Relaxed structures: F-43m InSb(100) on Fm-3m LiH(100)

2 cells of InSb(100) on 5 of LiH(100), with [001] along [01-3]; the film is strained by −3.3% and −3.3% in the plane and +3.8% along its normal. The learned potential PET-MAD placed the film on the substrate, for up to three pairs of terminations. DFT then relaxed up to 6 Å on each side of the interface, with the rest of the substrate held and the rest of the film rigid, and the same atoms of each slab alone.

The interface (45 H, 14 In, 45 Li and 14 Sb atoms), relaxed in r2SCAN+rVV10:
118
Lattice="2.822 5.6441 0 -5.6441 2.822 0 0 0 53.76" pbc="T T F"
H -1.411 1.412 7.239
H -4.233 4.234 7.239
H -1.411 4.234 7.239
H 1.411 4.234 7.239
H -1.411 7.056 7.239
Li -2.823 2.821 7.302
Li -0.001 2.821 7.302
Li -2.823 5.643 7.302
Li -0.001 5.643 7.302
Li 2.821 5.643 7.302
Li -1.413 1.412 9.222
H -5.643 2.823 9.226
H -2.821 2.823 9.226
H 0.001 2.823 9.226
Li -4.235 4.234 9.222
Li -1.413 4.234 9.222
Li 1.409 4.234 9.222
H -2.821 5.645 9.226
H 0.001 5.645 9.226
Li -1.413 7.056 9.222
Li 0 0 11.204
H -1.411 1.411 11.204
Li -2.822 2.822 11.204
Li 0 2.822 11.204
H -4.233 4.233 11.204
H -1.411 4.233 11.204
H 1.411 4.233 11.204
Li -2.822 5.644 11.204
Li 0 5.644 11.204
H -1.411 7.055 11.204
H 0 0 13.2
Li -1.411 1.411 13.2
H -2.822 2.822 13.2
H 0 2.822 13.2
Li -4.233 4.233 13.2
Li -1.411 4.233 13.2
Li 1.411 4.233 13.2
H -2.822 5.644 13.2
H 0 5.644 13.2
Li -1.411 7.055 13.2
Li 0 0 15.195
H -1.411 1.411 15.195
Li -2.822 2.822 15.195
Li 0 2.822 15.195
H -4.233 4.233 15.195
H -1.411 4.233 15.195
H 1.411 4.233 15.195
Li -2.822 5.644 15.195
Li 0 5.644 15.195
H -1.411 7.055 15.195
H 0 0 17.191
Li -1.411 1.411 17.191
H -2.822 2.822 17.191
H 0 2.822 17.191
Li -4.233 4.233 17.191
Li -1.411 4.233 17.191
Li 1.411 4.233 17.191
H -2.822 5.644 17.191
H 0 5.644 17.191
Li -1.411 7.055 17.191
H -1.414 1.412 19.18
Li -5.644 2.821 19.185
Li -2.826 2.809 19.171
Li 0.005 2.814 19.17
H -4.229 4.233 19.177
H -1.411 4.232 19.174
H 1.408 4.231 19.176
Li -2.826 5.65 19.17
Li 0.005 5.655 19.171
H -1.407 7.052 19.18
Li -1.411 4.231 21.078
Li -1.403 1.413 21.193
H -5.643 2.821 21.154
H -2.803 2.826 21.192
H -0.029 2.837 21.162
Li -4.226 4.195 21.16
Li 1.407 4.269 21.158
H -2.792 5.625 21.162
H -0.017 5.637 21.19
Li -1.417 7.05 21.193
H 1.386 4.209 23.04
H -4.206 4.255 23.049
Li 0.083 2.761 23.074
Li -2.901 5.704 23.079
H -1.389 1.476 23.197
Li -2.924 2.784 23.234
Li 0.102 5.674 23.231
H -1.43 6.984 23.187
Li -2.82 8.462 23.369
H -1.409 4.23 23.552
In -1.399 4.196 25.613
Sb -3.912 3.34 26.235
Sb 1.12 5.036 26.23
In -4.217 5.6 27.967
In 0.017 7.01 27.982
Sb -0.689 2.086 29.669
Sb -2.099 6.288 29.669
In -1.395 4.186 31.352
In -2.806 8.419 31.352
Sb -3.512 3.481 33.046
Sb 0.721 4.892 33.046
In -4.217 5.597 34.741
In 0.016 7.008 34.741
Sb -0.69 2.07 36.435
Sb -2.101 6.303 36.435
In -1.395 4.186 38.13
In -2.806 8.419 38.13
Sb -3.512 3.481 39.824
Sb 0.721 4.892 39.824
In -4.217 5.597 41.519
In 0.016 7.008 41.519
Sb -0.706 2.063 43.197
Sb -2.083 6.31 43.196
In -1.399 4.185 44.922
In -2.812 8.417 44.928
Sb -3.655 3.903 46.67
Sb 0.861 4.456 46.674
In 0.022 7.004 46.687

The strained slab of F-43m InSb(100) alone (14 In and 14 Sb atoms), relaxed in r2SCAN+rVV10:
28
Lattice="2.822 5.6441 0 -5.6441 2.822 0 0 0 33.6" pbc="T T F"
In -1.389 4.182 6.411
Sb -3.933 3.337 6.555
Sb 1.152 5.032 6.557
In -4.218 5.593 8.332
In 0.014 7.005 8.332
Sb -0.697 2.08 10.039
Sb -2.099 6.289 10.04
In -1.404 4.183 11.72
In -2.815 8.416 11.72
Sb -3.521 3.478 13.415
Sb 0.713 4.889 13.415
In -4.226 5.594 15.109
In 0.007 7.005 15.109
Sb -0.699 2.067 16.804
Sb -2.11 6.3 16.804
In -1.404 4.183 18.498
In -2.815 8.416 18.498
Sb -3.521 3.478 20.193
Sb 0.713 4.889 20.193
In -4.226 5.594 21.888
In 0.007 7.005 21.888
Sb -0.715 2.06 23.565
Sb -2.092 6.307 23.564
In -1.408 4.182 25.291
In -2.821 8.414 25.297
Sb -3.664 3.9 27.039
Sb 0.852 4.453 27.043
In 0.013 7.001 27.056

The interface (45 H, 14 In, 45 Li and 14 Sb atoms), relaxed in r2SCAN+rVV10:
118
Lattice="2.822 5.6441 0 -5.6441 2.822 0 0 0 56" pbc="T T F"
H -1.411 1.412 7.337
H -4.233 4.234 7.337
H -1.411 4.234 7.337
H 1.411 4.234 7.337
H -1.411 7.056 7.337
Li -2.823 2.821 7.4
Li -0.001 2.821 7.4
Li -2.823 5.643 7.4
Li -0.001 5.643 7.4
Li 2.821 5.643 7.4
Li -1.413 1.412 9.32
H -5.643 2.823 9.324
H -2.821 2.823 9.324
H 0.001 2.823 9.324
Li -4.235 4.234 9.32
Li -1.413 4.234 9.32
Li 1.409 4.234 9.32
H -2.821 5.645 9.324
H 0.001 5.645 9.324
Li -1.413 7.056 9.32
Li 0 0 11.302
H -1.411 1.411 11.302
Li -2.822 2.822 11.302
Li 0 2.822 11.302
H -4.233 4.233 11.302
H -1.411 4.233 11.302
H 1.411 4.233 11.302
Li -2.822 5.644 11.302
Li 0 5.644 11.302
H -1.411 7.055 11.302
H 0 0 13.298
Li -1.411 1.411 13.298
H -2.822 2.822 13.298
H 0 2.822 13.298
Li -4.233 4.233 13.298
Li -1.411 4.233 13.298
Li 1.411 4.233 13.298
H -2.822 5.644 13.298
H 0 5.644 13.298
Li -1.411 7.055 13.298
Li 0 0 15.293
H -1.411 1.411 15.293
Li -2.822 2.822 15.293
Li 0 2.822 15.293
H -4.233 4.233 15.293
H -1.411 4.233 15.293
H 1.411 4.233 15.293
Li -2.822 5.644 15.293
Li 0 5.644 15.293
H -1.411 7.055 15.293
H 0 0 17.289
Li -1.411 1.411 17.289
H -2.822 2.822 17.289
H 0 2.822 17.289
Li -4.233 4.233 17.289
Li -1.411 4.233 17.289
Li 1.411 4.233 17.289
H -2.822 5.644 17.289
H 0 5.644 17.289
Li -1.411 7.055 17.289
Li -0.006 0.005 19.271
H -1.413 1.406 19.266
Li -2.813 2.831 19.271
Li 0.003 2.821 19.289
H -4.228 4.227 19.268
H -1.413 4.236 19.267
H 1.416 4.235 19.268
Li -2.829 5.633 19.272
Li 0.01 5.634 19.27
H -1.41 7.053 19.262
H 0.005 2.818 21.227
Li -1.413 7.051 21.157
Li -1.416 1.425 21.267
H -2.841 2.796 21.275
Li -4.233 4.218 21.29
Li -1.398 4.249 21.281
Li 1.426 4.206 21.283
H -2.797 5.663 21.281
H -0.023 5.668 21.272
H -2.796 8.434 21.272
H -1.392 1.405 23.151
H -4.232 4.22 23.199
H -1.388 4.237 23.189
H 1.389 4.218 23.19
Li -0.087 0.087 23.27
Li 0.007 2.814 23.294
Li -2.66 2.885 23.303
Li 0.088 5.549 23.272
Li -2.942 5.577 23.367
H -1.544 7.028 23.541
Sb -1.253 7.203 25.345
In 0.095 1.294 26.354
In -0.918 4.34 26.356
Sb -3.216 4.191 28.023
Sb 1.035 5.61 28.032
In -2.496 2.083 29.724
In -3.818 6.34 29.719
Sb -0.338 2.803 31.423
Sb -1.749 7.036 31.423
In -5.277 3.508 33.117
In -1.044 4.919 33.117
Sb -3.16 4.214 34.812
Sb 1.073 5.625 34.812
In -2.455 2.097 36.507
In -3.866 6.33 36.507
Sb -0.338 2.803 38.201
Sb -1.749 7.036 38.201
In -5.277 3.508 39.896
In -1.044 4.919 39.896
Sb -3.16 4.214 41.59
Sb 1.073 5.625 41.59
In -2.447 2.076 43.279
In -3.871 6.351 43.276
Sb -0.336 2.808 44.994
Sb -1.754 7.048 44.994
In -4.792 3.681 46.619
In -1.563 4.757 46.597
Sb -3.143 4.155 48.749

The strained slab of F-43m InSb(100) alone (14 In and 14 Sb atoms), relaxed in r2SCAN+rVV10:
28
Lattice="2.822 5.6441 0 -5.6441 2.822 0 0 0 38.4" pbc="T T F"
Sb -2.458 6.799 7.156
In -4.963 3.059 9.075
In -1.06 5.462 9.07
Sb -3.009 4.197 10.709
Sb 1.183 5.73 10.71
In -3.876 6.328 12.366
In -2.44 2.104 12.46
Sb -0.331 2.811 14.106
Sb -1.742 7.045 14.106
In -5.269 3.517 15.8
In -1.036 4.928 15.8
Sb -3.153 4.222 17.495
Sb 1.08 5.633 17.495
In -2.447 2.106 19.19
In -3.858 6.339 19.19
Sb -0.331 2.811 20.884
Sb -1.742 7.045 20.884
In -5.269 3.517 22.579
In -1.036 4.928 22.579
Sb -3.153 4.222 24.273
Sb 1.08 5.633 24.273
In -2.44 2.085 25.962
In -3.864 6.36 25.959
Sb -0.329 2.817 27.677
Sb -1.747 7.056 27.677
In -4.785 3.69 29.302
In -1.555 4.766 29.28
Sb -3.135 4.163 31.433
